Relaxed structures from a DFT study of C on Si's site near the interface of nitrided SiO2 on 4H-SiC(11-20)

They can include metastable forms and reference structures, such as a clean host or a free molecule. Learned potentials proposed many of the starting structures, and made any amorphous part.

A periodic cell (C69H4N12O60Si106, charge +1, net moment 1 μB), relaxed in r2SCAN:
251
Lattice="10.6618 0 0 0 10.0772 0 0.2082 1.0451 27.3764" pbc="T T T"
C 2.708 2.158 0.519
Si 2.58 0.22 0.567
Si 0.93 2.916 0.603
Si 7.96 0.429 0.743
Si 9.929 5.404 0.664
Si 0.916 7.845 0.744
Si 6.162 7.85 0.727
Si 6.247 2.894 0.772
N 0.86 4.667 0.837
Si 4.561 5.321 0.783
N 0.973 9.621 0.81
C 6.214 9.724 0.755
N 7.824 2.181 0.909
N 6.189 4.647 0.897
N 4.583 7.086 0.942
N 9.993 7.154 0.883
Si 0.055 0.285 2.102
C 0.016 2.152 2.098
C 8.924 4.696 2.12
C 5.335 2.188 2.244
Si 3.568 2.732 2.167
Si 8.887 2.807 2.166
C 3.557 4.635 2.222
Si 1.805 5.278 2.19
Si 7.153 5.314 2.194
C 1.857 7.162 2.2
C 7.196 7.199 2.153
Si 8.976 7.815 2.173
C 8.957 9.719 2.161
Si 5.307 0.322 2.262
Si 3.596 7.789 2.253
C 3.45 9.788 2.309
C 2.497 0.367 3.362
C 2.634 1.897 3.624
Si 8.07 0.27 3.734
C 8.057 2.171 3.743
Si 0.89 2.735 3.703
C 0.942 4.63 3.732
Si 9.83 5.302 3.718
C 9.864 7.228 3.736
Si 1.008 7.83 3.732
Si 6.294 7.812 3.735
C 6.277 9.706 3.733
C 1.157 9.792 3.685
Si 6.265 2.793 3.761
C 6.279 4.682 3.755
Si 4.483 5.27 3.755
C 4.506 7.184 3.771
C 8.995 9.707 5.246
Si 5.424 0.245 5.285
Si 0.121 0.284 5.26
C 5.379 2.131 5.275
C 0.047 2.158 5.268
Si 3.587 2.676 5.257
Si 8.932 2.781 5.285
C 3.586 4.591 5.259
C 8.942 4.671 5.262
Si 1.821 5.264 5.275
Si 7.166 5.299 5.286
C 1.847 7.174 5.275
C 7.187 7.194 5.267
Si 3.625 7.777 5.305
Si 8.968 7.816 5.278
C 3.715 9.622 5.446
C 2.707 2.124 6.81
C 8.051 2.144 6.817
Si 0.938 2.77 6.818
Si 6.271 2.763 6.823
C 6.278 4.648 6.815
C 0.942 4.654 6.816
Si 4.495 5.245 6.819
Si 9.83 5.29 6.816
C 4.515 7.146 6.831
C 9.841 7.183 6.813
Si 0.955 7.798 6.817
Si 6.293 7.795 6.815
C 0.955 9.688 6.81
C 6.311 9.686 6.818
Si 2.718 10.317 6.847
Si 8.09 10.328 6.812
C 5.384 2.136 8.347
C 10.716 2.137 8.349
C 1.844 7.175 8.345
C 7.178 7.175 8.344
Si 3.608 2.756 8.365
Si 8.938 2.764 8.367
C 3.606 4.641 8.355
C 8.941 4.651 8.35
Si 1.832 5.28 8.359
Si 7.166 5.282 8.361
Si 3.622 7.79 8.369
Si 8.954 7.8 8.356
C 3.626 9.682 8.374
C 8.956 9.69 8.353
Si 0.064 10.321 8.369
Si 5.403 10.32 8.355
C 2.715 2.133 9.905
C 8.048 2.137 9.902
Si 0.936 2.755 9.903
Si 6.27 2.763 9.892
C 0.942 4.644 9.89
C 6.277 4.651 9.891
Si 4.503 5.278 9.897
Si 9.827 5.277 9.9
C 4.516 7.175 9.902
C 9.845 7.172 9.883
Si 0.961 7.795 9.891
Si 6.293 7.8 9.887
C 0.954 9.685 9.913
C 6.288 9.688 9.88
Si 2.73 10.315 9.922
Si 8.064 10.321 9.9
C 5.386 2.148 11.418
C 10.709 2.13 11.435
C 8.928 4.641 11.44
C 3.622 4.656 11.429
Si 1.836 5.268 11.429
Si 7.155 5.286 11.438
C 1.854 7.175 11.409
C 7.183 7.183 11.412
Si 8.97 7.8 11.425
C 8.947 9.692 11.436
Si 5.405 10.323 11.417
Si 8.924 2.748 11.462
Si 3.597 2.765 11.457
Si 3.635 7.798 11.452
C 3.618 9.695 11.458
Si 10.723 10.31 11.476
C 2.671 2.145 13.035
C 8.024 2.127 13.036
Si 0.895 2.722 13.01
Si 6.255 2.772 12.98
C 0.934 4.626 12.971
C 6.27 4.661 13.011
Si 4.485 5.29 12.998
Si 9.847 5.284 12.958
C 4.557 7.173 13.013
C 9.892 7.171 12.952
Si 0.999 7.789 12.972
Si 6.323 7.798 12.976
C 6.299 9.693 12.951
Si 2.71 10.338 13.011
Si 8.075 10.3 13.011
C 0.956 9.678 13.073
N 2.018 7.106 14.233
N 10.578 2.004 14.319
N 5.228 2.142 14.252
N 3.495 4.626 14.307
N 7.328 7.138 14.271
N 9.015 9.58 14.343
Si 1.885 5.371 14.411
Si 8.94 7.818 14.437
Si 5.353 10.456 14.375
Si 8.995 2.766 14.538
Si 3.647 2.874 14.472
C 9 4.669 14.542
Si 7.243 5.379 14.467
Si 3.592 7.822 14.482
C 3.655 9.687 14.484
Si 10.603 10.329 14.566
H 3.147 10.041 15.391
O 6.356 10.116 15.582
O 0.92 5.152 15.725
O 9.65 7.111 15.743
H 8.412 2.267 15.802
O 6.455 4.93 15.804
Si 9.981 5.499 15.917
O 4.182 7.315 15.906
O 3.145 2.52 15.996
O 0.443 9.892 16.078
O 4.15 4.678 17.125
Si 5.733 5.047 17.229
Si 6.395 10.014 17.166
Si 3.332 3.317 17.418
O 9.534 5.052 17.405
Si 4.635 7.594 17.432
O 5.133 9.119 17.62
O 7.775 9.332 17.589
Si 0.526 9.97 17.716
O 6.412 1.41 17.777
O 5.837 6.562 17.767
O 0.372 1.444 18.113
O 1.895 3.57 18.083
O 6.405 3.996 18.248
O 1.955 9.445 18.265
O 4.218 2.5 18.512
O 3.418 7.338 18.463
O 10.078 9.14 18.573
Si 5.827 2.563 18.717
Si 0.93 2.655 19.007
Si 9.863 5.02 18.988
Si 8.523 9.276 19.013
O 0.422 6.045 19.311
Si 2.739 8.513 19.339
O 10.312 3.536 19.445
O 7.876 8.018 19.794
O 8.605 5.485 19.906
O 8.259 10.58 19.951
O 3.939 9.314 20.067
O 6.303 2.328 20.227
O 1.789 2.133 20.272
O 1.774 7.918 20.497
Si 0.649 6.794 20.733
Si 8.42 6.859 20.766
Si 7.201 1.201 20.967
O 9.887 7.399 21.233
Si 4.549 9.783 21.48
O 6.133 10.153 21.471
Si 2.332 1.834 21.746
O 3.721 1.035 21.855
O 1.031 5.721 21.896
O 7.452 6.62 22.032
O 8.053 1.957 22.128
O 1.154 0.996 22.499
O 4.289 8.591 22.548
O 2.633 3.18 22.607
O 9.67 4.128 22.64
O 6.991 4.211 22.949
Si 8.322 3.278 23.032
Si 10.83 5.169 23.152
Si 6.827 5.791 23.286
O 5.291 6.303 23.558
Si 4.938 7.881 23.836
O 10.167 6.378 23.972
O 6.393 8.526 24.055
Si 1.038 10.871 24.095
Si 2.314 3.419 24.171
O 1.188 4.556 24.242
O 1.952 9.628 24.542
O 10.164 10.724 24.513
O 8.597 2.795 24.568
O 7.672 5.987 24.669
O 1.681 2.086 24.84
O 7.555 10.533 24.994
O 3.608 3.8 25.053
Si 9.079 6.662 25.106
O 8.87 8.263 25.083
Si 8.886 1.341 25.196
O 4.029 8.226 25.155
Si 7.417 8.948 25.197
Si 2.873 9.173 25.779
Si 4.037 4.039 26.581
O 9.516 6.12 26.576
O 6.867 8.458 26.635
O 3.421 10.475 26.683
O 9.102 1.318 26.8
O 5.582 3.515 26.821
H 0.391 3.636 26.752
O 4.091 5.663 26.846
O 1.885 8.371 26.785
H 5.916 11.112 27.219

A periodic cell (C69H4N12O60Si106, charge +1, net moment 1 μB), relaxed in r2SCAN:
251
Lattice="10.6618 0 0 0 10.0772 0 0.2082 1.0451 27.3764" pbc="T T T"
C 2.735 2.116 0.566
Si 0.963 2.872 0.631
Si 2.638 0.169 0.658
Si 8.013 0.393 0.747
Si 9.965 5.375 0.671
Si 6.192 7.813 0.719
C 6.271 9.686 0.74
Si 6.275 2.85 0.782
Si 4.587 5.277 0.794
Si 0.95 7.823 0.768
N 7.859 2.145 0.919
N 0.89 4.632 0.854
N 6.217 4.604 0.904
N 4.617 7.04 0.941
N 10.025 7.124 0.897
N 1.015 9.588 0.857
C 0.053 2.118 2.128
C 8.951 4.663 2.124
Si 0.124 0.238 2.179
Si 5.347 0.267 2.243
Si 3.583 2.683 2.213
Si 8.924 2.772 2.173
C 3.585 4.6 2.24
Si 1.833 5.25 2.204
Si 7.179 5.281 2.193
C 1.888 7.135 2.224
C 7.221 7.168 2.153
Si 3.638 7.765 2.245
Si 9.001 7.792 2.175
C 8.997 9.693 2.175
C 5.361 2.143 2.252
C 3.536 9.718 2.317
C 2.714 0.212 3.714
Si 8.088 0.244 3.728
C 2.702 1.907 3.723
C 8.075 2.145 3.749
Si 0.941 2.693 3.717
C 0.963 4.602 3.747
Si 9.85 5.273 3.719
C 9.872 7.194 3.745
Si 1.01 7.814 3.747
Si 6.312 7.79 3.724
C 1.145 9.742 3.743
C 6.304 9.682 3.73
Si 6.281 2.767 3.759
C 6.299 4.657 3.758
Si 4.5 5.254 3.76
C 4.53 7.157 3.772
C 3.521 9.742 5.099
Si 5.366 0.242 5.223
Si 3.607 7.82 5.249
Si 0.118 0.242 5.263
C 0.057 2.127 5.277
C 5.389 2.129 5.28
Si 3.594 2.694 5.257
Si 8.944 2.76 5.283
C 3.603 4.6 5.273
C 8.953 4.65 5.266
Si 1.833 5.254 5.278
Si 7.173 5.283 5.283
C 1.85 7.152 5.286
C 7.193 7.175 5.269
Si 8.972 7.798 5.272
C 8.986 9.685 5.257
C 2.713 2.128 6.816
C 8.05 2.136 6.818
Si 0.936 2.758 6.815
Si 6.266 2.761 6.815
C 0.945 4.641 6.821
C 6.276 4.651 6.816
Si 4.488 5.271 6.805
Si 9.83 5.278 6.814
C 4.496 7.185 6.799
C 9.841 7.169 6.817
Si 0.957 7.789 6.813
Si 6.282 7.8 6.792
C 0.948 9.676 6.825
C 6.259 9.686 6.779
Si 2.71 10.32 6.756
Si 8.061 10.319 6.79
C 5.379 2.136 8.344
C 3.608 4.649 8.349
C 1.84 7.169 8.349
C 7.166 7.175 8.335
Si 3.616 7.8 8.344
Si 8.947 7.797 8.346
C 3.608 9.687 8.313
C 8.935 9.685 8.343
Si 5.388 10.321 8.326
C 10.711 2.13 8.352
Si 3.599 2.759 8.357
Si 8.93 2.757 8.364
C 8.937 4.645 8.351
Si 1.826 5.277 8.358
Si 7.157 5.283 8.354
Si 10.717 10.315 8.36
C 2.709 2.135 9.901
C 8.04 2.135 9.902
Si 0.925 2.753 9.901
Si 6.259 2.764 9.887
C 0.935 4.641 9.891
C 6.27 4.652 9.889
Si 4.492 5.283 9.891
Si 9.816 5.275 9.898
C 4.506 7.179 9.889
C 9.835 7.169 9.881
Si 0.955 7.794 9.886
Si 6.285 7.803 9.875
C 0.943 9.683 9.911
C 6.272 9.69 9.864
Si 2.722 10.317 9.883
Si 8.053 10.319 9.89
C 5.377 2.148 11.414
C 10.7 2.129 11.435
C 8.92 4.64 11.44
C 3.614 4.657 11.425
Si 1.825 5.268 11.429
Si 7.144 5.287 11.436
C 1.845 7.174 11.408
C 7.173 7.182 11.405
Si 3.627 7.8 11.44
Si 8.962 7.8 11.422
C 3.606 9.696 11.434
C 8.936 9.691 11.43
Si 5.396 10.324 11.404
Si 8.913 2.746 11.462
Si 3.585 2.765 11.454
Si 10.716 10.309 11.473
C 6.289 9.693 12.941
C 2.663 2.145 13.032
C 8.015 2.126 13.035
Si 0.885 2.721 13.012
Si 6.245 2.772 12.979
C 0.926 4.625 12.972
C 6.26 4.661 13.008
Si 4.475 5.291 12.995
Si 9.836 5.283 12.96
C 4.547 7.173 13.004
C 9.883 7.171 12.95
Si 0.991 7.789 12.971
Si 6.314 7.799 12.971
Si 2.703 10.338 12.996
Si 8.067 10.299 13.008
C 0.946 9.678 13.07
N 5.219 2.141 14.249
N 2.01 7.106 14.231
N 10.569 2.004 14.319
N 3.485 4.625 14.303
N 7.318 7.138 14.265
N 9.008 9.578 14.339
Si 1.875 5.372 14.413
Si 8.931 7.817 14.438
Si 5.346 10.454 14.371
Si 8.985 2.766 14.54
Si 3.638 2.873 14.474
C 8.991 4.668 14.542
Si 7.233 5.378 14.467
Si 3.585 7.822 14.477
C 3.647 9.687 14.47
Si 10.598 10.328 14.57
H 3.135 10.043 15.374
O 6.351 10.107 15.574
O 0.911 5.152 15.724
O 9.64 7.109 15.741
H 8.402 2.265 15.802
O 6.445 4.923 15.799
Si 9.971 5.497 15.922
O 4.182 7.313 15.894
O 3.137 2.517 15.995
O 0.443 9.891 16.078
O 4.146 4.671 17.122
Si 5.729 5.04 17.23
Si 6.393 10.007 17.162
Si 3.329 3.309 17.423
O 9.526 5.046 17.407
Si 4.631 7.589 17.425
O 5.126 9.115 17.609
O 7.769 9.32 17.587
Si 0.53 9.962 17.72
O 6.411 1.407 17.762
O 5.834 6.558 17.757
O 0.381 1.435 18.12
O 1.894 3.561 18.09
O 6.403 3.989 18.244
O 1.958 9.434 18.267
O 3.413 7.326 18.449
O 4.221 2.49 18.509
O 10.076 9.127 18.562
Si 5.831 2.553 18.715
Si 0.932 2.646 19.02
Si 9.861 5.01 18.991
Si 8.523 9.264 19.011
O 0.423 6.032 19.308
Si 2.744 8.497 19.34
O 10.307 3.524 19.442
O 7.882 8.006 19.794
O 8.605 5.476 19.909
O 8.266 10.573 19.941
O 3.953 9.281 20.067
O 6.312 2.315 20.221
O 1.789 2.134 20.288
O 1.778 7.9 20.494
Si 0.654 6.776 20.735
Si 8.425 6.849 20.773
Si 7.21 1.19 20.966
O 9.894 7.387 21.23
Si 4.563 9.763 21.48
O 6.148 10.134 21.461
O 3.743 1.025 21.83
Si 2.348 1.817 21.756
O 1.038 5.699 21.889
O 7.461 6.608 22.039
O 8.063 1.945 22.123
O 1.187 0.957 22.505
O 2.652 3.153 22.628
O 9.694 4.099 22.646
O 4.306 8.58 22.556
Si 8.34 3.259 23.041
O 7.014 4.199 22.956
Si 0.189 5.147 23.157
Si 6.843 5.778 23.299
O 5.308 6.292 23.569
Si 4.957 7.872 23.849
O 10.181 6.357 23.967
O 6.417 8.512 24.051
Si 1.053 10.844 24.104
Si 2.326 3.396 24.192
O 1.219 4.552 24.244
O 10.171 10.69 24.491
O 8.615 2.767 24.571
O 1.978 9.618 24.57
O 7.694 5.971 24.678
O 1.662 2.073 24.846
O 7.574 10.511 25.014
O 3.616 3.751 25.088
Si 9.104 6.643 25.113
O 8.897 8.244 25.08
Si 8.911 1.314 25.202
O 4.055 8.221 25.167
Si 7.442 8.923 25.2
Si 2.902 9.167 25.81
Si 4.055 3.987 26.617
O 9.55 6.1 26.579
O 6.895 8.408 26.63
O 3.45 10.453 26.723
O 9.154 1.293 26.799
O 5.606 3.47 26.835
H 0.424 3.599 26.779
O 1.914 8.349 26.803
O 4.112 5.614 26.863
H 5.972 11.078 27.207

A periodic cell (C69H4N12O60Si106, charge -1, net moment 1 μB), relaxed in r2SCAN:
251
Lattice="10.6618 0 0 0 10.0772 0 0.2082 1.0451 27.3764" pbc="T T T"
C 2.722 2.114 0.578
Si 2.627 0.167 0.685
Si 0.951 2.87 0.654
Si 9.956 5.374 0.693
Si 6.181 7.811 0.739
Si 8.002 0.389 0.77
Si 6.262 2.845 0.804
Si 4.576 5.273 0.813
Si 0.939 7.824 0.785
C 6.261 9.683 0.751
N 7.849 2.142 0.925
N 0.881 4.633 0.858
N 6.207 4.601 0.909
N 4.605 7.038 0.939
N 10.012 7.123 0.898
N 1.001 9.586 0.856
C 0.04 2.115 2.137
C 8.939 4.661 2.129
Si 0.119 0.235 2.2
Si 3.572 2.681 2.234
Si 8.915 2.769 2.193
C 3.574 4.596 2.247
Si 1.824 5.248 2.221
Si 7.169 5.278 2.208
C 1.879 7.132 2.227
C 7.212 7.163 2.156
Si 8.991 7.79 2.19
C 8.989 9.689 2.18
Si 5.336 0.262 2.264
C 5.348 2.139 2.263
Si 3.629 7.763 2.261
C 3.529 9.714 2.316
C 2.703 0.206 3.735
Si 8.082 0.238 3.746
C 2.689 1.906 3.736
Si 0.929 2.69 3.732
Si 9.844 5.267 3.733
C 9.865 7.19 3.749
Si 6.305 7.788 3.739
C 1.134 9.741 3.748
C 6.297 9.678 3.738
C 8.064 2.141 3.758
Si 6.274 2.763 3.775
C 0.953 4.598 3.753
C 6.291 4.654 3.764
Si 4.493 5.253 3.772
C 4.524 7.154 3.774
Si 1.004 7.814 3.761
C 3.514 9.74 5.098
Si 5.353 0.24 5.24
Si 0.109 0.239 5.276
C 0.049 2.124 5.287
C 5.382 2.126 5.289
Si 3.592 2.692 5.272
Si 8.942 2.755 5.293
C 3.597 4.598 5.278
C 8.946 4.645 5.272
Si 1.833 5.253 5.283
Si 7.173 5.279 5.292
C 1.846 7.15 5.286
C 7.189 7.17 5.268
Si 3.6 7.819 5.257
Si 8.963 7.797 5.284
C 8.983 9.681 5.259
C 2.708 2.124 6.824
C 8.044 2.129 6.827
Si 0.939 2.753 6.82
Si 6.265 2.756 6.822
C 0.945 4.638 6.822
C 6.272 4.646 6.82
Si 4.49 5.265 6.807
Si 9.834 5.276 6.815
C 4.497 7.182 6.797
C 9.844 7.165 6.815
Si 0.955 7.787 6.817
Si 6.283 7.798 6.798
C 0.947 9.673 6.829
C 6.258 9.682 6.781
Si 2.711 10.315 6.765
Si 8.057 10.307 6.797
Si 7.166 5.28 8.348
C 1.842 7.165 8.344
C 7.169 7.171 8.332
Si 3.613 7.798 8.345
Si 8.943 7.796 8.338
C 3.61 9.682 8.311
C 8.938 9.681 8.344
Si 5.383 10.316 8.324
C 5.378 2.131 8.353
C 10.71 2.127 8.357
Si 3.604 2.755 8.356
Si 8.936 2.753 8.365
C 3.608 4.644 8.353
C 8.94 4.641 8.351
Si 1.834 5.274 8.353
Si 10.714 10.312 8.364
C 2.71 2.128 9.905
C 8.04 2.13 9.906
Si 0.929 2.748 9.896
Si 6.266 2.758 9.883
C 0.94 4.637 9.89
C 6.277 4.647 9.888
Si 4.501 5.279 9.883
Si 9.826 5.268 9.887
C 4.514 7.174 9.884
C 9.842 7.165 9.874
Si 0.961 7.792 9.877
Si 6.289 7.798 9.867
C 0.948 9.679 9.911
C 6.278 9.685 9.864
Si 2.723 10.305 9.876
Si 8.058 10.313 9.885
C 5.382 2.143 11.417
C 10.704 2.123 11.437
Si 8.921 2.742 11.45
Si 3.595 2.76 11.444
C 8.926 4.636 11.437
C 3.623 4.652 11.424
Si 1.837 5.264 11.413
Si 7.154 5.283 11.422
C 1.852 7.169 11.403
C 7.181 7.178 11.399
Si 3.631 7.797 11.421
Si 8.969 7.796 11.407
C 3.615 9.692 11.43
C 8.944 9.686 11.427
Si 5.401 10.319 11.394
Si 10.72 10.303 11.458
Si 9.847 5.279 12.943
C 9.893 7.165 12.943
C 6.298 9.688 12.939
C 2.668 2.138 13.03
C 8.021 2.12 13.034
Si 0.893 2.716 12.999
Si 6.251 2.766 12.969
C 0.934 4.62 12.967
C 6.269 4.656 13.006
Si 4.485 5.283 12.98
C 4.558 7.167 12.998
Si 1 7.784 12.955
Si 6.325 7.794 12.955
Si 2.711 10.331 12.981
Si 8.075 10.29 12.992
C 0.958 9.672 13.07
N 2.018 7.101 14.228
N 10.579 2 14.322
N 5.228 2.138 14.256
N 3.496 4.622 14.305
N 7.326 7.135 14.264
N 9.016 9.575 14.34
Si 1.885 5.366 14.395
Si 7.244 5.376 14.447
Si 8.941 7.812 14.416
Si 5.351 10.45 14.352
Si 8.993 2.758 14.525
Si 3.645 2.868 14.453
C 9.001 4.662 14.536
Si 3.594 7.815 14.457
C 3.656 9.679 14.463
Si 10.605 10.324 14.55
H 3.14 10.036 15.365
O 6.345 10.108 15.576
O 0.923 5.151 15.722
O 9.645 7.106 15.736
H 8.416 2.268 15.798
O 6.465 4.929 15.799
Si 9.982 5.496 15.898
O 4.182 7.318 15.896
O 3.143 2.518 15.989
O 0.444 9.898 16.082
O 4.153 4.675 17.128
Si 5.738 5.044 17.215
Si 6.394 10.007 17.153
Si 3.335 3.31 17.404
O 9.543 5.054 17.4
Si 4.635 7.59 17.417
O 5.136 9.113 17.626
O 7.771 9.324 17.588
Si 0.531 9.968 17.71
O 6.42 1.4 17.776
O 5.835 6.558 17.763
O 0.388 1.436 18.139
O 1.907 3.563 18.093
O 6.406 3.993 18.241
O 1.955 9.436 18.274
O 4.223 2.491 18.5
O 3.423 7.332 18.458
O 10.079 9.139 18.571
Si 5.831 2.557 18.705
Si 0.944 2.654 19.023
Si 9.873 5.02 18.976
Si 8.524 9.273 19.008
O 0.434 6.041 19.311
Si 2.747 8.503 19.339
O 10.32 3.537 19.444
O 7.885 8.017 19.799
O 8.618 5.487 19.901
O 8.263 10.579 19.945
O 3.946 9.299 20.073
O 6.306 2.325 20.218
O 1.794 2.152 20.302
O 1.786 7.903 20.5
Si 0.658 6.782 20.737
Si 8.43 6.855 20.769
Si 7.206 1.202 20.962
O 9.898 7.397 21.228
Si 4.559 9.773 21.486
O 6.143 10.149 21.463
O 3.74 1.035 21.843
Si 2.344 1.829 21.773
O 1.034 5.707 21.895
O 7.464 6.611 22.032
O 8.059 1.961 22.117
O 1.181 0.967 22.514
O 2.651 3.162 22.646
O 4.307 8.585 22.555
O 9.691 4.11 22.65
Si 8.336 3.268 23.046
O 7.011 4.21 22.952
Si 0.183 5.159 23.167
Si 6.843 5.79 23.302
O 5.306 6.302 23.56
Si 4.949 7.881 23.859
O 10.171 6.37 23.968
O 6.411 8.516 24.054
Si 1.044 10.85 24.117
Si 2.323 3.406 24.215
O 1.216 4.565 24.248
O 10.159 10.701 24.489
O 8.606 2.771 24.57
O 1.974 9.628 24.572
O 7.694 5.979 24.675
O 1.643 2.085 24.85
O 7.565 10.517 24.992
O 3.611 3.755 25.104
Si 9.101 6.654 25.13
O 8.885 8.253 25.076
Si 8.898 1.319 25.214
O 4.037 8.228 25.162
Si 7.429 8.932 25.213
Si 2.888 9.174 25.83
Si 4.043 3.986 26.648
O 9.548 6.105 26.582
O 6.879 8.419 26.631
O 3.437 10.46 26.722
O 9.131 1.292 26.802
O 5.597 3.469 26.843
H 0.421 3.605 26.791
O 1.892 8.351 26.801
O 4.106 5.616 26.867
H 5.958 11.08 27.223
